Relaxed structures from a DFT study of Si in place of Al at the 180° domain wall on (21-30) in wurtzite AlN

They can include metastable forms and reference structures, such as a clean host or a free molecule. Learned potentials proposed many of the starting structures, and made any amorphous part.

The defect with the wall at one place (Al107N108Si, charge +1), relaxed in r2SCAN+rVV10:
216
Lattice="9.8285 0 0 0 8.3758 0 -0.0001 2.9919 28.0527" pbc="T T T"
N 2.59 0.243 0.372
N 7.505 0.243 0.371
Al 4.515 0.257 0.387
Al 9.429 0.257 0.385
N 0.132 2.027 0.72
Al 2.058 2.013 0.73
N 5.047 2.027 0.721
Al 6.972 2.012 0.73
N 2.587 5.635 1.415
Al 4.516 5.639 1.43
N 7.502 5.635 1.414
Al 9.43 5.639 1.429
N 0.146 7.426 1.742
Al 2.041 7.418 1.739
N 5.06 7.426 1.743
Al 6.956 7.418 1.739
N 2.601 2.64 2.434
Al 4.499 2.64 2.435
N 7.515 2.64 2.434
Al 9.413 2.639 2.435
N 0.144 4.43 2.781
Al 2.043 4.433 2.778
N 5.059 4.43 2.781
Al 6.957 4.433 2.777
N 2.598 8.023 3.468
Al 4.5 8.026 3.477
N 7.512 8.023 3.468
Al 9.414 8.026 3.476
N 0.141 1.443 3.817
Al 2.044 1.44 3.82
N 5.056 1.443 3.818
Al 6.959 1.44 3.82
N 2.599 5.029 4.507
Al 4.501 5.03 4.512
N 7.513 5.029 4.507
Al 9.415 5.029 4.512
N 0.141 6.825 4.853
Al 2.046 6.825 4.851
N 5.056 6.825 4.853
Al 6.96 6.825 4.851
N 2.599 2.039 5.547
Al 4.503 2.039 5.547
N 7.513 2.039 5.546
Al 9.417 2.039 5.547
N 0.142 3.835 5.893
Al 2.044 3.835 5.887
N 5.056 3.835 5.893
Al 6.958 3.835 5.887
N 2.598 7.42 6.582
Al 4.501 7.424 6.579
N 7.513 7.42 6.582
Al 9.416 7.424 6.58
N 0.141 0.841 6.931
Al 2.043 0.838 6.922
N 5.055 0.841 6.931
Al 6.957 0.838 6.922
N 2.601 4.434 7.618
Al 4.5 4.431 7.621
N 7.516 4.434 7.618
Al 9.414 4.431 7.622
N 0.144 6.224 7.967
Al 2.042 6.224 7.964
N 5.058 6.224 7.965
Al 6.956 6.224 7.964
N 2.602 1.439 8.656
Al 4.498 1.446 8.659
N 7.517 1.438 8.655
Al 9.412 1.446 8.659
N 0.129 3.229 8.986
Al 2.058 3.225 8.969
N 5.044 3.229 8.984
Al 6.973 3.225 8.969
N 2.589 6.836 9.679
N 7.504 6.835 9.68
Al 4.514 6.852 9.669
Al 9.429 6.851 9.671
N 0.132 8.621 10.028
Al 2.057 8.608 10.011
N 5.047 8.621 10.026
Al 6.972 8.607 10.011
Al 0.233 3.847 10.784
N 2.157 3.834 10.785
Al 5.147 3.847 10.782
N 7.072 3.833 10.785
Al 2.69 5.604 11.125
N 4.615 5.618 11.133
Al 7.604 5.603 11.127
N 9.529 5.617 11.139
Al 0.233 9.23 11.825
N 2.16 9.226 11.827
Al 5.147 9.229 11.824
N 7.076 9.225 11.826
Al 2.709 2.632 12.133
Al 7.622 2.632 12.134
N 4.603 2.64 12.154
N 9.518 2.641 12.16
Al 0.25 6.231 12.836
N 2.147 6.23 12.848
Al 5.166 6.23 12.83
N 7.065 6.23 12.85
Al 2.707 8.024 13.172
N 4.606 8.02 13.192
Al 7.621 8.024 13.174
N 9.52 8.023 13.196
Al 0.253 3.24 13.875
N 2.153 3.237 13.88
Al 5.165 3.239 13.87
N 7.067 3.237 13.879
Al 2.709 5.03 14.212
N 4.611 5.033 14.229
Al 7.618 5.027 14.217
N 9.523 5.03 14.248
Al 0.251 8.627 14.907
N 2.152 8.62 14.918
Al 5.167 8.621 14.906
N 7.069 8.621 14.919
Al 2.709 2.038 15.245
Al 7.618 2.042 15.248
N 4.612 2.041 15.263
N 9.524 2.053 15.277
Al 0.257 5.647 15.944
Al 5.165 5.627 15.943
N 2.149 5.629 15.955
N 7.076 5.621 15.963
Al 2.716 7.426 16.283
N 4.616 7.421 16.296
Al 7.618 7.424 16.286
N 9.522 7.423 16.296
Al 0.256 2.617 16.995
N 2.148 2.636 16.99
Al 5.167 2.636 16.98
N 7.079 2.646 16.991
Al 2.702 4.424 17.304
N 4.594 4.432 17.339
Al 7.604 4.436 17.342
N 9.552 4.464 17.443
Al 0.258 8.007 17.997
N 2.151 8.019 18.02
Al 5.167 8.015 18.016
N 7.077 8.013 18.029
Al 2.718 9.814 18.361
N 4.618 9.811 18.363
Al 7.616 9.812 18.364
N 9.523 9.792 18.369
Si 0.27 5.027 19.052
N 2.05 5.031 19.053
Al 5.159 5.028 19.053
N 7.049 5.03 19.053
N 9.552 6.705 19.375
Al 2.703 6.845 19.403
N 4.594 6.813 19.396
Al 7.605 6.806 19.396
Al 0.26 10.404 20.071
N 2.151 10.417 20.085
Al 5.166 10.416 20.089
N 7.077 10.428 20.088
N 9.552 3.906 20.34
Al 2.702 3.822 20.45
N 4.594 3.838 20.423
Al 7.605 3.846 20.422
Al 0.257 7.415 21.141
N 2.148 7.423 21.119
Al 5.167 7.421 21.126
N 7.078 7.421 21.109
N 9.524 9.219 21.443
Al 2.713 9.219 21.477
N 4.615 9.216 21.462
Al 7.617 9.221 21.471
N 7.076 4.432 22.142
N 2.149 4.436 22.151
Al 5.164 4.433 22.162
Al 0.257 4.453 22.167
Al 2.714 6.229 22.515
N 4.615 6.227 22.499
Al 7.617 6.229 22.512
N 9.521 6.231 22.499
Al 0.251 9.814 23.198
N 2.153 9.816 23.189
Al 5.164 9.815 23.204
N 7.069 9.815 23.188
Al 2.71 3.235 23.545
N 4.612 3.238 23.531
Al 7.619 3.234 23.539
N 9.523 3.239 23.508
Al 0.251 6.829 24.242
N 2.152 6.823 24.225
Al 5.164 6.826 24.24
N 7.067 6.823 24.225
Al 2.709 8.617 24.582
N 4.61 8.619 24.573
Al 7.621 8.617 24.58
N 9.524 8.621 24.568
Al 0.249 3.833 25.271
N 2.147 3.836 25.257
Al 5.165 3.833 25.277
N 7.065 3.836 25.254
Al 2.708 5.626 25.623
N 4.606 5.625 25.607
Al 7.622 5.626 25.622
N 9.52 5.625 25.604
Al 0.251 9.225 26.316
N 2.146 9.217 26.297
Al 5.165 9.224 26.318
N 7.06 9.216 26.297
Al 2.689 11.003 26.626
N 4.618 11.007 26.624
Al 7.603 11.003 26.625
N 9.531 11.008 26.618
N 2.158 6.239 27.32
N 7.073 6.238 27.319
Al 0.233 6.252 27.326
Al 5.148 6.253 27.328
Al 2.69 8.01 27.67
N 4.615 8.023 27.668
Al 7.604 8.009 27.669
N 9.529 8.023 27.665

The defect with the wall at one place (Al107N108Si, charge +1), relaxed in r2SCAN+rVV10:
216
Lattice="9.8285 0 0 0 8.3758 0 -0.0001 2.9919 28.0527" pbc="T T T"
N 2.596 0.244 0.387
N 7.511 0.244 0.388
Al 4.52 0.257 0.384
Al 9.435 0.257 0.387
N 0.139 2.027 0.742
Al 2.064 2.013 0.729
N 5.052 2.028 0.736
Al 6.978 2.014 0.728
N 2.592 5.635 1.429
Al 4.521 5.639 1.426
N 7.508 5.636 1.429
Al 9.435 5.64 1.428
Al 2.046 7.418 1.737
Al 6.959 7.418 1.736
N 0.15 7.427 1.762
N 5.065 7.426 1.756
Al 4.502 2.64 2.433
Al 9.418 2.641 2.439
N 2.603 2.64 2.452
N 7.521 2.64 2.45
N 0.148 4.433 2.799
Al 2.047 4.435 2.776
N 5.062 4.43 2.794
Al 6.961 4.434 2.775
N 2.601 8.023 3.482
Al 4.503 8.025 3.473
N 7.515 8.024 3.482
Al 9.415 8.026 3.477
Al 2.05 1.437 3.82
N 5.057 1.443 3.831
Al 6.959 1.44 3.814
N 0.145 1.44 3.851
N 2.599 5.031 4.522
Al 4.501 5.031 4.508
N 7.516 5.031 4.521
Al 9.417 5.037 4.51
Al 6.959 6.825 4.848
N 0.144 6.839 4.879
Al 2.05 6.828 4.851
N 5.056 6.826 4.865
Al 4.503 2.037 5.546
Al 9.411 2.057 5.548
N 2.592 2.031 5.565
N 7.519 2.039 5.558
N 0.146 3.833 5.898
Al 2.05 3.834 5.888
N 5.052 3.831 5.899
Al 6.953 3.836 5.885
N 2.589 7.431 6.594
Al 4.502 7.422 6.582
N 7.52 7.422 6.592
Al 9.412 7.403 6.598
Al 2.063 0.846 6.944
N 5.075 0.842 6.941
Al 6.967 0.834 6.907
N 0.117 0.874 7.046
N 2.591 4.423 7.631
Al 4.502 4.425 7.618
N 7.518 4.429 7.622
Al 9.41 4.418 7.598
N 0.146 6.201 7.971
Al 2.052 6.222 7.966
N 5.05 6.221 7.965
Al 6.95 6.224 7.963
N 2.619 1.44 8.655
Al 4.509 1.438 8.654
N 7.618 1.441 8.655
Si 9.398 1.437 8.654
N 0.116 3.115 8.976
Al 2.063 3.216 8.997
N 5.074 3.223 8.998
Al 6.966 3.254 9.005
N 2.59 6.838 9.689
Al 4.502 6.826 9.691
N 7.517 6.827 9.686
Al 9.408 6.814 9.672
N 0.116 8.692 9.941
Al 2.063 8.632 10.023
N 5.074 8.624 10.025
Al 6.966 8.608 10.052
N 2.589 3.832 10.71
Al 4.501 3.832 10.727
N 7.52 3.833 10.721
Al 9.412 3.825 10.741
N 0.144 5.629 11.044
Al 2.05 5.631 11.072
N 5.053 5.627 11.063
Al 6.956 5.629 11.078
N 2.592 9.218 11.743
Al 4.503 9.219 11.764
N 7.519 9.222 11.753
Al 9.411 9.239 11.768
N 0.147 2.641 12.1
Al 2.05 2.639 12.113
N 5.053 2.637 12.1
Al 6.954 2.639 12.116
N 2.599 6.225 12.789
Al 4.503 6.226 12.805
N 7.515 6.227 12.79
Al 9.417 6.224 12.799
N 0.145 8.025 13.109
Al 2.049 8.02 13.14
N 5.056 8.024 13.132
Al 6.958 8.021 13.147
N 2.601 3.233 13.826
Al 4.503 3.237 13.841
N 7.515 3.234 13.827
Al 9.417 3.239 13.843
N 0.144 5.032 14.169
Al 2.047 5.027 14.181
N 5.058 5.03 14.174
Al 6.959 5.027 14.183
N 2.603 8.622 14.856
Al 4.503 8.619 14.878
N 7.521 8.622 14.858
Al 9.419 8.619 14.872
N 0.148 2.035 15.205
Al 2.046 2.036 15.223
N 5.062 2.035 15.209
Al 6.96 2.036 15.224
N 2.608 5.627 15.898
Al 4.503 5.634 15.919
N 7.522 5.627 15.899
Al 9.417 5.635 15.917
N 0.137 7.418 16.22
Al 2.065 7.413 16.226
N 5.05 7.418 16.226
Al 6.978 7.413 16.227
N 2.595 2.648 16.921
N 7.51 2.649 16.921
Al 4.52 2.663 16.929
Al 9.435 2.662 16.928
N 0.139 4.433 17.267
Al 2.064 4.42 17.27
N 5.053 4.433 17.269
Al 6.978 4.42 17.271
Al 0.238 8.034 18.038
N 2.163 8.021 18.025
Al 5.153 8.035 18.041
N 7.078 8.021 18.026
Al 2.696 9.791 18.384
N 4.621 9.805 18.376
Al 7.61 9.791 18.384
N 9.536 9.805 18.375
Al 0.237 5.041 19.083
N 2.166 5.037 19.069
Al 5.152 5.042 19.084
N 7.081 5.037 19.069
Al 2.712 6.82 19.393
N 4.607 6.828 19.398
Al 7.627 6.821 19.394
N 9.522 6.828 19.396
Al 0.255 10.417 20.089
N 2.152 10.418 20.088
Al 5.169 10.418 20.089
N 7.067 10.418 20.089
Al 2.71 3.835 20.432
N 4.609 3.832 20.436
Al 7.625 3.836 20.432
N 9.524 3.832 20.435
Al 0.253 7.428 21.131
N 2.155 7.425 21.122
Al 5.168 7.428 21.131
N 7.07 7.425 21.123
Al 2.709 9.218 21.474
N 4.612 9.222 21.472
Al 7.623 9.218 21.474
N 9.526 9.222 21.472
Al 0.253 4.432 22.166
N 2.155 4.431 22.161
Al 5.167 4.432 22.167
N 7.069 4.431 22.162
Al 2.708 6.227 22.506
N 4.612 6.227 22.507
Al 7.622 6.227 22.506
N 9.526 6.227 22.507
Al 0.251 9.818 23.202
N 2.155 9.817 23.201
Al 5.165 9.818 23.202
N 7.069 9.817 23.201
Al 2.71 3.237 23.541
N 4.612 3.237 23.547
Al 7.624 3.237 23.542
N 9.526 3.237 23.547
Al 0.252 6.826 24.235
N 2.155 6.822 24.237
Al 5.166 6.826 24.234
N 7.069 6.823 24.237
Al 2.711 8.616 24.577
N 4.613 8.619 24.585
Al 7.625 8.617 24.577
N 9.527 8.619 24.586
Al 0.254 3.833 25.277
N 2.152 3.836 25.273
Al 5.168 3.833 25.276
N 7.067 3.836 25.273
Al 2.712 5.626 25.619
N 4.61 5.626 25.62
Al 7.626 5.627 25.619
N 9.524 5.626 25.622
Al 0.256 9.224 26.314
N 2.151 9.216 26.311
Al 5.17 9.224 26.314
N 7.065 9.217 26.311
Al 2.695 11.003 26.624
N 4.624 11.007 26.639
Al 7.61 11.003 26.625
N 9.539 11.007 26.641
N 2.164 6.238 27.335
N 7.079 6.239 27.334
Al 0.239 6.253 27.327
Al 5.153 6.253 27.324
Al 2.696 8.009 27.666
N 4.621 8.023 27.681
Al 7.611 8.01 27.666
N 9.536 8.023 27.683

The defect with the wall at one place (Al107N108Si, charge +1), relaxed in r2SCAN+rVV10:
216
Lattice="9.8285 0 0 0 8.3758 0 -0.0001 2.9919 28.0527" pbc="T T T"
N 2.592 0.243 0.378
N 7.506 0.243 0.378
Al 4.516 0.256 0.384
Al 9.431 0.256 0.384
N 0.134 2.027 0.726
Al 2.059 2.013 0.727
N 5.048 2.027 0.726
Al 6.974 2.013 0.727
N 2.589 5.635 1.421
Al 4.518 5.639 1.427
N 7.503 5.635 1.42
Al 9.432 5.639 1.427
N 0.147 7.426 1.749
Al 2.042 7.418 1.737
N 5.062 7.426 1.749
Al 6.957 7.418 1.736
N 2.602 2.64 2.44
Al 4.5 2.64 2.432
N 7.517 2.64 2.439
Al 9.415 2.639 2.432
N 0.146 4.43 2.788
Al 2.045 4.433 2.775
N 5.06 4.43 2.787
Al 6.959 4.433 2.775
N 2.599 8.023 3.475
Al 4.501 8.026 3.473
N 7.514 8.023 3.474
Al 9.416 8.026 3.474
N 0.142 1.444 3.824
Al 2.046 1.44 3.817
N 5.057 1.444 3.823
Al 6.96 1.44 3.816
N 2.599 5.029 4.514
Al 4.502 5.029 4.51
N 7.514 5.029 4.513
Al 9.416 5.029 4.511
Al 2.046 6.825 4.849
Al 6.961 6.824 4.848
N 0.143 6.825 4.859
N 5.057 6.825 4.857
Al 4.503 2.04 5.545
Al 9.418 2.04 5.546
N 2.599 2.04 5.553
N 7.514 2.039 5.552
N 0.142 3.835 5.904
Al 2.045 3.835 5.886
N 5.056 3.835 5.899
Al 6.958 3.834 5.885
N 2.599 7.421 6.588
Al 4.502 7.424 6.575
N 7.514 7.42 6.587
Al 9.416 7.424 6.577
N 0.143 0.842 6.939
Al 2.045 0.838 6.92
N 5.054 0.841 6.936
Al 6.956 0.838 6.917
N 2.6 4.433 7.628
Al 4.5 4.431 7.621
N 7.517 4.434 7.625
Al 9.414 4.433 7.625
N 0.145 6.227 7.974
Al 2.043 6.226 7.964
N 5.058 6.224 7.969
Al 6.955 6.225 7.96
N 2.602 1.439 8.664
Al 4.5 1.446 8.658
N 7.518 1.437 8.656
Al 9.41 1.445 8.656
N 0.123 3.227 9.007
Al 2.057 3.223 8.969
N 5.047 3.229 8.992
Al 6.975 3.221 8.966
N 2.59 6.839 9.685
N 7.502 6.836 9.682
Al 4.519 6.854 9.666
Al 9.424 6.857 9.667
N 0.125 8.632 10.044
Al 2.055 8.609 10.012
N 5.052 8.623 10.032
Al 6.975 8.61 10.007
N 2.152 3.835 10.792
Al 5.153 3.843 10.783
N 7.088 3.822 10.792
Al 0.239 3.861 10.787
Al 2.702 5.604 11.122
N 4.624 5.614 11.129
Al 7.601 5.603 11.122
N 9.526 5.616 11.13
Al 0.237 9.21 11.844
N 2.153 9.225 11.833
Al 5.154 9.228 11.826
N 7.095 9.232 11.825
Al 2.704 2.624 12.117
N 4.589 2.638 12.159
Al 7.609 2.636 12.155
N 9.547 2.671 12.267
Al 0.261 6.215 12.811
N 2.147 6.227 12.84
Al 5.168 6.223 12.83
N 7.073 6.22 12.848
Al 2.718 8.021 13.176
N 4.615 8.015 13.183
Al 7.618 8.017 13.178
N 9.519 7.993 13.191
Si 0.272 3.235 13.876
N 2.05 3.237 13.873
Al 5.161 3.237 13.874
N 7.049 3.236 13.87
N 9.553 4.912 14.194
Al 2.702 5.049 14.223
N 4.594 5.021 14.214
Al 7.606 5.011 14.214
Al 0.261 8.61 14.893
N 2.151 8.621 14.904
Al 5.167 8.621 14.91
N 7.077 8.632 14.905
N 4.594 2.043 15.241
Al 7.603 2.051 15.239
N 9.552 2.112 15.158
Al 2.702 2.026 15.268
N 2.148 5.629 15.938
Al 5.167 5.627 15.944
N 7.079 5.627 15.927
Al 0.257 5.621 15.959
Al 2.713 7.425 16.294
N 4.615 7.422 16.28
Al 7.618 7.426 16.289
N 9.525 7.424 16.262
N 2.15 2.641 16.97
Al 5.166 2.638 16.98
N 7.077 2.637 16.959
Al 0.258 2.659 16.986
Al 2.715 4.435 17.332
N 4.616 4.432 17.316
Al 7.618 4.434 17.329
N 9.522 4.436 17.317
Al 0.253 8.02 18.014
N 2.154 8.022 18.006
Al 5.167 8.021 18.02
N 7.07 8.02 18.005
N 4.613 9.818 18.349
N 9.524 9.819 18.326
Al 2.71 9.815 18.366
Al 7.619 9.815 18.359
N 2.154 5.031 19.043
N 7.068 5.03 19.042
Al 0.252 5.034 19.06
Al 5.165 5.032 19.058
Al 2.709 6.826 19.402
N 4.611 6.826 19.389
Al 7.621 6.826 19.401
N 9.525 6.828 19.384
Al 0.249 10.415 20.085
N 2.151 10.414 20.076
Al 5.165 10.415 20.091
N 7.069 10.414 20.074
Al 2.707 3.833 20.437
N 4.61 3.833 20.425
Al 7.621 3.833 20.435
N 9.524 3.833 20.422
Al 0.25 7.425 21.127
N 2.152 7.423 21.117
Al 5.164 7.424 21.128
N 7.067 7.423 21.116
Al 2.706 9.218 21.472
N 4.609 9.219 21.462
Al 7.62 9.218 21.471
N 9.523 9.22 21.456
Al 0.249 4.431 22.163
N 2.151 4.431 22.153
Al 5.163 4.432 22.164
N 7.066 4.431 22.152
Al 2.706 6.226 22.508
N 4.609 6.226 22.5
Al 7.62 6.226 22.508
N 9.523 6.227 22.497
Al 0.247 9.817 23.199
N 2.151 9.816 23.191
Al 5.162 9.817 23.201
N 7.066 9.816 23.19
Al 2.707 3.236 23.541
N 4.609 3.237 23.538
Al 7.621 3.236 23.541
N 9.523 3.237 23.536
Al 0.248 6.825 24.233
N 2.151 6.822 24.228
Al 5.163 6.825 24.234
N 7.066 6.822 24.228
Al 2.707 8.616 24.576
N 4.609 8.619 24.576
Al 7.621 8.616 24.576
N 9.523 8.619 24.574
Al 0.249 3.832 25.275
N 2.148 3.836 25.264
Al 5.164 3.833 25.275
N 7.063 3.836 25.263
Al 2.708 5.626 25.619
N 4.606 5.626 25.611
Al 7.622 5.626 25.619
N 9.52 5.626 25.611
Al 0.251 9.223 26.313
N 2.146 9.216 26.301
Al 5.166 9.224 26.313
N 7.061 9.216 26.301
Al 2.69 11.002 26.624
N 4.619 11.007 26.63
Al 7.605 11.003 26.623
N 9.533 11.007 26.63
N 2.16 6.238 27.325
N 7.074 6.239 27.325
Al 0.235 6.253 27.323
Al 5.149 6.253 27.324
Al 2.691 8.01 27.666
N 4.616 8.023 27.672
Al 7.606 8.01 27.666
N 9.531 8.023 27.672

The defect with the wall at one place (Al107N108Si, charge +1), relaxed in r2SCAN+rVV10:
216
Lattice="9.8285 0 0 0 8.3758 0 -0.0001 2.9919 28.0527" pbc="T T T"
N 2.593 0.243 0.378
N 7.507 0.243 0.378
Al 4.518 0.256 0.384
Al 9.432 0.256 0.384
N 0.135 2.027 0.726
Al 2.06 2.013 0.727
N 5.049 2.027 0.726
Al 6.975 2.013 0.727
N 2.59 5.635 1.421
Al 4.519 5.639 1.427
N 7.505 5.635 1.421
Al 9.433 5.639 1.427
N 0.149 7.426 1.749
Al 2.044 7.418 1.737
N 5.063 7.425 1.749
Al 6.958 7.418 1.737
N 2.604 2.64 2.439
Al 4.502 2.64 2.431
N 7.518 2.64 2.439
Al 9.416 2.64 2.432
N 0.147 4.43 2.789
Al 2.046 4.433 2.776
N 5.061 4.43 2.788
Al 6.96 4.433 2.776
N 2.601 8.023 3.474
Al 4.503 8.025 3.474
N 7.515 8.023 3.474
Al 9.417 8.025 3.474
N 0.144 1.444 3.823
Al 2.047 1.44 3.816
N 5.059 1.443 3.822
Al 6.961 1.44 3.816
N 2.601 5.029 4.514
Al 4.504 5.03 4.51
N 7.516 5.028 4.515
Al 9.418 5.03 4.511
Al 2.048 6.825 4.849
Al 6.963 6.825 4.849
N 0.144 6.826 4.86
N 5.058 6.825 4.859
Al 4.505 2.039 5.543
Al 9.419 2.039 5.544
N 2.601 2.04 5.551
N 7.516 2.039 5.55
N 0.144 3.834 5.903
Al 2.048 3.834 5.888
N 5.059 3.834 5.899
Al 6.962 3.833 5.889
N 2.601 7.424 6.588
Al 4.505 7.423 6.579
N 7.515 7.422 6.589
Al 9.419 7.424 6.58
N 0.145 0.844 6.937
Al 2.047 0.843 6.92
N 5.057 0.844 6.934
Al 6.959 0.842 6.918
N 2.6 4.43 7.628
Al 4.505 4.432 7.615
N 7.516 4.428 7.631
Al 9.418 4.434 7.619
N 0.144 6.229 7.976
Al 2.046 6.225 7.955
N 5.057 6.226 7.973
Al 6.958 6.223 7.955
N 2.604 1.444 8.662
Al 4.504 1.438 8.656
N 7.517 1.442 8.657
Al 9.413 1.44 8.654
N 0.146 3.229 9.023
Al 2.044 3.232 8.997
N 5.062 3.232 9.013
Al 6.96 3.229 9.001
N 2.605 6.829 9.698
Al 4.503 6.831 9.694
N 7.519 6.821 9.698
Al 9.411 6.836 9.692
N 0.122 8.626 10.039
Al 2.056 8.613 10.005
N 5.05 8.614 10.027
Al 6.977 8.609 10.001
N 2.581 3.846 10.72
N 7.526 3.831 10.73
Al 4.508 3.859 10.705
Al 9.438 3.873 10.711
Al 2.063 5.622 11.042
Al 6.977 5.611 11.046
N 0.136 5.631 11.061
N 5.053 5.623 11.063
Al 0.234 9.213 11.837
N 2.146 9.219 11.828
Al 5.153 9.228 11.819
N 7.089 9.225 11.821
Al 2.684 2.605 12.146
N 4.596 2.622 12.175
Al 7.586 2.618 12.177
N 9.554 2.658 12.278
Al 0.237 6.222 12.847
N 2.154 6.233 12.861
Al 5.15 6.229 12.861
N 7.089 6.223 12.863
Al 2.716 8.015 13.173
N 4.611 8.017 13.182
Al 7.617 8.012 13.175
N 9.514 8 13.191
Si 0.269 3.232 13.869
N 2.046 3.24 13.873
Al 5.158 3.235 13.868
N 7.043 3.238 13.872
N 9.546 4.908 14.194
N 4.589 5.016 14.215
Al 7.605 5.012 14.21
Al 2.7 5.051 14.218
Al 0.26 8.614 14.893
N 2.15 8.624 14.902
Al 5.165 8.624 14.909
N 7.075 8.634 14.903
N 4.593 2.046 15.243
Al 7.602 2.051 15.241
N 9.55 2.115 15.16
Al 2.702 2.026 15.271
N 2.147 5.627 15.938
Al 5.166 5.626 15.946
N 7.077 5.626 15.927
Al 0.256 5.62 15.962
Al 2.71 7.424 16.292
N 4.613 7.421 16.277
Al 7.615 7.426 16.286
N 9.523 7.424 16.259
N 2.148 2.642 16.97
Al 5.164 2.639 16.981
N 7.075 2.637 16.96
Al 0.256 2.659 16.986
Al 2.713 4.435 17.333
N 4.614 4.433 17.317
Al 7.616 4.435 17.33
N 9.52 4.437 17.318
Al 0.252 8.02 18.013
N 2.152 8.022 18.004
Al 5.165 8.021 18.019
N 7.069 8.02 18.003
N 4.611 9.818 18.349
N 9.523 9.819 18.326
Al 2.708 9.815 18.366
Al 7.618 9.814 18.359
N 2.152 5.031 19.043
N 7.067 5.031 19.043
Al 0.251 5.034 19.061
Al 5.164 5.032 19.059
Al 2.707 6.826 19.401
N 4.61 6.826 19.389
Al 7.62 6.826 19.4
N 9.524 6.828 19.384
Al 0.248 10.415 20.085
N 2.15 10.414 20.076
Al 5.164 10.415 20.091
N 7.069 10.414 20.075
Al 2.707 3.833 20.437
N 4.609 3.833 20.425
Al 7.62 3.833 20.436
N 9.523 3.833 20.422
Al 0.249 7.425 21.126
N 2.151 7.424 21.116
Al 5.163 7.424 21.128
N 7.066 7.423 21.116
Al 2.705 9.218 21.472
N 4.609 9.219 21.462
Al 7.62 9.218 21.471
N 9.523 9.22 21.456
Al 0.248 4.431 22.163
N 2.151 4.431 22.153
Al 5.162 4.432 22.164
N 7.066 4.431 22.152
Al 2.705 6.226 22.508
N 4.609 6.227 22.5
Al 7.62 6.226 22.508
N 9.523 6.227 22.497
Al 0.247 9.817 23.199
N 2.151 9.816 23.191
Al 5.162 9.817 23.201
N 7.066 9.816 23.191
Al 2.706 3.236 23.542
N 4.608 3.237 23.538
Al 7.62 3.236 23.541
N 9.523 3.236 23.536
Al 0.248 6.825 24.233
N 2.151 6.822 24.228
Al 5.163 6.825 24.234
N 7.066 6.822 24.228
Al 2.707 8.616 24.576
N 4.609 8.619 24.576
Al 7.621 8.616 24.576
N 9.523 8.619 24.574
Al 0.25 3.832 25.275
N 2.148 3.836 25.264
Al 5.164 3.833 25.275
N 7.063 3.836 25.264
Al 2.708 5.626 25.619
N 4.606 5.626 25.611
Al 7.622 5.626 25.619
N 9.52 5.626 25.61
Al 0.252 9.223 26.313
N 2.147 9.216 26.301
Al 5.166 9.224 26.314
N 7.061 9.216 26.301
Al 2.691 11.002 26.624
N 4.62 11.007 26.63
Al 7.605 11.003 26.624
N 9.534 11.007 26.63
N 2.16 6.239 27.325
N 7.075 6.239 27.324
Al 0.235 6.253 27.323
Al 5.149 6.253 27.324
Al 2.692 8.01 27.666
N 4.617 8.023 27.673
Al 7.607 8.01 27.666
N 9.531 8.023 27.672
